Relaxed surfaces of CoRuSbTe3 (P21)

Miller indices refer to the conventional cell with roughly a = 6.3 Å, b = 6.3 Å, c = 6.3 Å, beta = 90.1°. A slab's termination, or an adsorbate's site, needn't be the most stable one. Unless it was free, the lattice is the bulk crystal's, which may come from another functional.

A (001) slab with NH3 added as an adsorbate (Co4H3NRu4Sb4Te12), relaxed in r2SCAN with the first 12 atoms held:
28
Lattice="6.3578 0 0 0 6.365 0 0 0 25.6159" pbc="T T F"
Te 2.297 0.868 5.889
Te 0.872 4.185 6.069
Ru 3.142 3.176 6.858
Co 0.082 6.344 7.022
Te 5.531 2.344 7.525
Sb 3.98 5.584 7.548
Sb 2.302 2.334 9.121
Te 0.77 5.469 9.191
Ru 3.11 6.341 9.943
Co 6.302 3.159 9.954
Te 5.468 0.8 10.775
Te 3.93 3.938 10.75
Te 0.73 3.986 12.333
Te 2.268 0.752 12.369
Ru 3.092 3.164 13.172
Co 6.246 6.337 13.158
Te 5.429 2.281 13.9
Sb 3.867 5.536 14.037
Sb 2.213 2.394 15.538
Te 0.644 5.516 15.581
Co 6.106 3.151 16.08
Ru 2.998 0.011 16.369
Te 5.327 0.995 17.04
Te 3.875 4.005 17.271
N 2.287 0.524 18.436
H 1.273 0.491 18.523
H 2.577 1.463 18.694
H 2.678 6.241 19.113
